Relaxed surfaces of TaAgAu2Te4 (P-42c)

Miller indices refer to the conventional cell with roughly a = 6.3 Å, c = 12.4 Å. A slab's termination, or an adsorbate's site, needn't be the most stable one. Unless it was free, the lattice is the bulk crystal's, which may come from another functional.

A (100) slab (4 Ag, 8 Au, 4 Ta and 16 Te atoms), relaxed in r2SCAN+rVV10 with the first 16 atoms held:
32
Lattice="6.2869 0 0 0 12.3597 0 0 0 25.9129" pbc="T T F"
Te 4.704 1.532 10.598
Te 1.583 4.648 10.598
Te 4.721 7.712 10.615
Te 1.565 10.827 10.615
Ag 0 3.09 12.176
Au 0 9.27 12.176
Te 1.565 7.712 13.737
Te 4.721 10.827 13.737
Te 1.583 1.532 13.754
Te 4.704 4.648 13.754
Au 0 0 15.319
Ta 0 3.09 15.319
Au 3.143 3.09 15.319
Au 0 6.18 15.319
Ta 0 9.27 15.319
Ag 3.143 9.27 15.319
Te 1.461 1.661 7.372
Te 4.826 4.519 7.372
Te 1.428 7.834 7.372
Te 4.859 10.706 7.372
Au 0.012 0.009 8.961
Ta 0 3.09 9.044
Au 3.143 3.09 8.954
Au 6.275 6.171 8.961
Ag 3.143 9.27 8.964
Ta 0 9.27 9.055
Te 4.669 1.498 16.916
Te 1.618 4.682 16.916
Te 4.64 7.627 16.926
Te 1.647 10.913 16.926
Au 0 9.27 18.098
Ag 0 3.09 18.286

A (001) slab (4 Ag, 8 Au, 4 Ta and 16 Te atoms), relaxed in r2SCAN+rVV10:
32
Lattice="8.891 0 0 0 8.891 0 0 0 27.2597" pbc="T T F"
Au 0 0 7.829
Te 4.419 2.402 8.862
Te 4.472 6.489 8.862
Te 0.017 2.314 9.026
Te 8.874 6.577 9.026
Au 2.294 2.219 10.53
Ag 6.589 2.193 10.5
Ta 4.446 4.446 10.546
Ag 2.302 6.698 10.5
Au 6.597 6.672 10.53
Ta 0 0 10.597
Te 2.233 0.019 12.102
Te 6.69 4.44 12.099
Te 2.201 4.451 12.099
Te 6.658 8.872 12.102
Au 0 0 13.635
Au 4.446 4.446 13.625
Te 0.006 2.244 15.161
Te 4.465 2.212 15.158
Te 8.885 6.647 15.161
Te 4.426 6.679 15.158
Ta 0 0 16.713
Au 6.664 2.152 16.73
Ta 4.446 4.446 16.663
Au 2.227 6.739 16.73
Ag 2.253 2.143 16.759
Ag 6.638 6.748 16.759
Te 6.759 4.429 18.234
Te 2.132 4.462 18.234
Te 6.848 0.027 18.397
Te 2.043 8.864 18.397
Au 4.446 4.446 19.431

A (110) slab (6 Ag, 12 Au, 6 Ta and 24 Te atoms), relaxed in r2SCAN+rVV10:
48
Lattice="8.891 0 0 0 12.3597 0 0 0 28.2429" pbc="T T F"
Te 4.822 4.526 7.448
Te 4.343 10.736 7.489
Au 2.589 3.213 7.785
Ag 2.001 9.553 8.008
Te 6.599 7.932 9.405
Te 6.672 1.553 9.581
Au 4.552 6.161 9.587
Au 4.44 0.007 9.679
Te 2.151 1.511 9.725
Ta 4.515 3.074 9.74
Ta 4.335 9.254 9.724
Te 2.158 7.544 9.779
Ag 6.622 9.195 11.829
Au 6.658 2.996 11.869
Ag 2.259 3.176 11.903
Te 8.842 4.63 11.923
Te 4.523 4.704 11.905
Au 2.217 9.226 11.92
Te 4.402 10.833 11.933
Te 8.87 10.773 11.885
Te 2.204 1.521 14.086
Te 6.639 1.508 14.127
Ta 8.86 3.062 14.126
Te 6.639 7.688 14.116
Ta 8.86 9.242 14.117
Au 8.868 12.339 14.088
Au 8.868 6.159 14.155
Te 2.204 7.701 14.156
Au 2.217 3.047 16.323
Te 4.402 4.653 16.31
Ag 2.259 9.355 16.34
Te 8.842 10.809 16.32
Te 4.523 10.883 16.338
Ag 6.622 3.016 16.414
Te 8.87 4.593 16.358
Au 6.658 9.176 16.374
Te 2.158 1.364 18.464
Ta 4.335 3.074 18.519
Te 2.151 7.691 18.518
Ta 4.515 9.254 18.503
Au 4.44 6.187 18.564
Te 6.672 7.733 18.662
Au 4.552 12.34 18.656
Te 6.599 1.752 18.837
Ag 2.001 3.373 20.235
Au 2.589 9.393 20.458
Te 4.343 4.556 20.754
Te 4.822 10.706 20.795

A (112) slab (6 Ag, 12 Au, 6 Ta and 24 Te atoms), relaxed in r2SCAN+rVV10 with the first 16 atoms held:
48
Lattice="8.891 0 0 0 15.2254 0 0 0 23.922" pbc="T T F"
Au 2.223 3.631 11.059
Ag 6.668 3.631 11.059
Au 4.446 7.437 11.059
Au 2.223 11.244 11.059
Ag 6.668 11.244 11.059
Au 0 15.05 11.059
Te 2.226 1.076 11.944
Te 2.22 8.688 11.944
Te 6.665 1.061 11.963
Te 0.012 4.897 11.966
Te 4.433 4.894 11.971
Te 6.671 8.674 11.963
Te 0.012 12.506 11.971
Te 4.433 12.51 11.966
Ta 0 2.333 12.863
Ta 4.446 9.946 12.863
Te 8.817 7.488 6.789
Te 4.52 15.101 6.789
Au 4.457 2.229 7.921
Au 6.772 6.316 7.92
Au 8.879 9.842 7.921
Au 6.564 13.929 7.92
Ag 2.001 6.324 7.966
Ag 2.445 13.937 7.966
Te 2.227 3.639 8.346
Te 6.667 3.679 8.333
Te 2.218 11.252 8.346
Te 6.67 11.292 8.333
Te 4.425 7.501 8.356
Te 0.02 15.114 8.356
Ta 4.437 4.933 9.249
Ta 0.009 12.546 9.249
Au 6.484 1.705 14.527
Au 0.59 4.782 14.53
Au 6.853 9.318 14.527
Au 3.856 12.395 14.53
Ag 2.175 0.974 14.667
Ag 2.27 8.586 14.667
Ta 8.619 7.308 15.198
Ta 4.718 14.921 15.198
Te 0.02 2.362 15.553
Te 4.426 9.974 15.553
Te 4.433 2.145 16.177
Te 6.6 6.186 16.214
Te 0.012 9.757 16.177
Te 6.736 13.799 16.214
Te 1.925 6.28 16.287
Te 2.521 13.893 16.287
